Relaxed structures: Fm-3m TiN(100) on Fm-3m Rb2PtCl6(100)

5 cells of TiN(100) on 1 of Rb2PtCl6(100), with [031] along [011]; the film is strained by +3.9% and +3.9% in the plane and −1.4% along its normal. The learned potential PET-MAD placed the film on the substrate, for up to three pairs of terminations. DFT then relaxed up to 6 Å on each side of the interface, with the rest of the substrate held and the rest of the film rigid, and the same atoms of each slab alone.

The interface (24 Cl, 30 N, 4 Pt, 8 Rb and 30 Ti atoms), relaxed in r2SCAN+rVV10:
96
Lattice="6.9548 0 0 0 6.9548 0 0 0 46.08" pbc="T T F"
Cl 3.47 3.472 6.734
Rb 3.469 6.95 7.053
Cl 1.82 1.824 9.121
Cl 5.141 1.831 9.11
Pt 3.479 3.473 9.09
Cl 1.814 5.113 9.116
Cl 5.136 5.121 9.111
Cl 3.482 3.474 11.421
Rb 0.003 3.474 11.573
Rb 3.479 6.95 11.631
Cl 0 6.952 11.747
Pt 0 0 14.083
Cl 1.65 1.65 14.083
Cl 5.305 1.65 14.083
Cl 1.65 5.305 14.083
Cl 5.305 5.305 14.083
Cl 0 0 16.416
Rb 3.477 0 16.542
Rb 0 3.477 16.542
Cl 3.477 3.477 16.668
Cl 1.828 1.828 19
Cl 5.127 1.828 19
Pt 3.477 3.477 19
Cl 1.828 5.127 19
Cl 5.127 5.127 19
Cl 3.495 3.483 21.334
Rb 6.919 3.481 21.426
Rb 3.45 6.954 21.448
Cl 6.762 6.938 21.603
Cl 1.696 1.657 23.726
Cl 1.689 5.344 23.785
Pt 0.031 0.031 23.967
Cl 5.325 1.671 24.113
Cl 5.31 5.371 24.193
Rb 0.282 3.48 25.825
Cl 0.49 0.088 26.436
Ti 0.071 0.098 28.936
N 4.98 0.797 28.918
N 0.823 2.23 28.924
N 3.606 3.581 28.914
N 6.382 4.944 28.915
Ti 2.922 1.464 29.036
Ti 4.293 5.661 29.039
N 2.266 6.335 28.953
Ti 5.681 2.898 29.063
Ti 1.551 4.278 29.07
N 0.129 0.099 30.965
Ti 5.014 0.773 31.024
N 2.91 1.49 30.985
Ti 0.804 2.155 31.014
N 5.691 2.883 30.998
Ti 3.608 3.57 31.035
N 1.524 4.27 31.001
Ti 6.408 4.998 31.023
N 4.3 5.659 30.989
Ti 2.193 6.385 31.023
Ti 0.118 0.102 33.072
N 4.995 0.793 33.107
Ti 2.902 1.482 33.074
N 0.824 2.188 33.104
Ti 5.691 2.871 33.079
N 3.606 3.575 33.11
Ti 1.52 4.284 33.08
N 6.389 4.965 33.107
Ti 4.323 5.661 33.08
N 2.218 6.356 33.107
N 0.131 0.098 35.158
Ti 4.996 0.793 35.178
N 2.913 1.489 35.158
Ti 0.823 2.184 35.178
N 5.695 2.88 35.158
Ti 3.605 3.575 35.178
N 1.522 4.271 35.158
Ti 6.387 4.966 35.178
N 4.304 5.662 35.158
Ti 2.214 6.357 35.178
Ti 0.13 0.096 37.238
Ti 2.911 1.487 37.238
Ti 5.693 2.878 37.238
Ti 1.52 4.269 37.238
Ti 4.302 5.66 37.238
N 4.999 0.793 37.258
N 0.826 2.184 37.258
N 3.607 3.575 37.258
N 6.39 4.965 37.258
N 2.217 6.357 37.258
Ti 4.999 0.791 39.202
Ti 0.827 2.182 39.202
Ti 3.608 3.573 39.202
Ti 6.39 4.964 39.202
Ti 2.217 6.355 39.202
N 0.133 0.099 39.35
N 2.914 1.49 39.35
N 5.697 2.88 39.35
N 1.524 4.271 39.35
N 4.306 5.662 39.35

The slab of Fm-3m Rb2PtCl6(100) alone (24 Cl, 4 Pt and 8 Rb atoms), relaxed in r2SCAN+rVV10:
36
Lattice="6.9548 0 0 0 6.9548 0 0 0 33.6" pbc="T T F"
Cl 3.47 3.472 6.993
Rb 3.469 6.95 7.312
Pt 3.479 3.473 9.349
Cl 1.82 1.824 9.38
Cl 5.141 1.831 9.369
Cl 1.814 5.113 9.374
Cl 5.136 5.121 9.37
Cl 3.482 3.474 11.679
Rb 0.003 3.474 11.832
Rb 3.479 6.95 11.89
Cl 0 6.952 12.005
Pt 0 0 14.341
Cl 1.65 1.65 14.341
Cl 5.305 1.65 14.341
Cl 1.65 5.305 14.341
Cl 5.305 5.305 14.341
Cl 0 0 16.674
Rb 3.477 0 16.8
Rb 0 3.477 16.8
Cl 3.477 3.477 16.926
Cl 1.828 1.828 19.259
Cl 5.127 1.828 19.259
Pt 3.477 3.477 19.259
Cl 1.828 5.127 19.259
Cl 5.127 5.127 19.259
Cl 3.477 3.478 21.591
Rb 6.954 3.479 21.708
Rb 3.475 0 21.765
Cl 6.951 0.004 21.903
Pt 6.951 0.003 24.233
Cl 1.652 1.649 24.203
Cl 5.294 1.648 24.204
Cl 1.654 5.315 24.203
Cl 5.296 5.312 24.203
Rb 6.951 3.481 26.282
Cl 6.953 0.004 26.577

The strained slab of Fm-3m TiN(100) alone (30 N and 30 Ti atoms), relaxed in r2SCAN+rVV10:
60
Lattice="6.9548 0 0 0 6.9548 0 0 0 24" pbc="T T F"
N 5.001 0.8 6.774
N 0.828 2.191 6.774
N 3.61 3.582 6.774
N 6.392 4.973 6.774
N 2.219 6.364 6.774
Ti 0.132 0.104 6.92
Ti 2.914 1.495 6.92
Ti 5.696 2.886 6.92
Ti 1.523 4.277 6.92
Ti 4.305 5.668 6.92
N 0.132 0.104 8.864
Ti 5 0.8 8.902
N 2.914 1.495 8.864
Ti 0.828 2.191 8.902
N 5.696 2.886 8.864
Ti 3.609 3.582 8.902
N 1.523 4.277 8.864
Ti 6.391 4.973 8.902
N 4.305 5.668 8.864
Ti 2.219 6.364 8.902
Ti 0.132 0.105 10.948
Ti 2.914 1.496 10.948
Ti 5.696 2.887 10.948
Ti 1.523 4.278 10.948
Ti 4.305 5.669 10.948
N 5 0.8 10.981
N 0.828 2.191 10.981
N 3.61 3.582 10.981
N 6.391 4.973 10.981
N 2.219 6.364 10.981
N 0.134 0.106 13.029
Ti 4.999 0.801 13.05
N 2.916 1.497 13.029
Ti 0.826 2.192 13.05
N 5.698 2.888 13.029
Ti 3.608 3.583 13.05
N 1.525 4.279 13.029
Ti 6.39 4.973 13.05
N 4.307 5.67 13.029
Ti 2.217 6.364 13.05
Ti 0.133 0.104 15.11
N 5.002 0.8 15.129
Ti 2.915 1.494 15.11
N 0.829 2.191 15.129
Ti 5.697 2.885 15.11
N 3.611 3.582 15.129
Ti 1.524 4.276 15.11
N 6.393 4.973 15.129
Ti 4.306 5.667 15.11
N 2.22 6.364 15.129
Ti 5.003 0.798 17.074
Ti 0.83 2.189 17.074
Ti 3.612 3.58 17.074
Ti 6.394 4.971 17.074
Ti 2.221 6.362 17.074
N 0.136 0.106 17.222
N 2.918 1.497 17.222
N 5.7 2.888 17.222
N 1.527 4.279 17.222
N 4.309 5.67 17.222
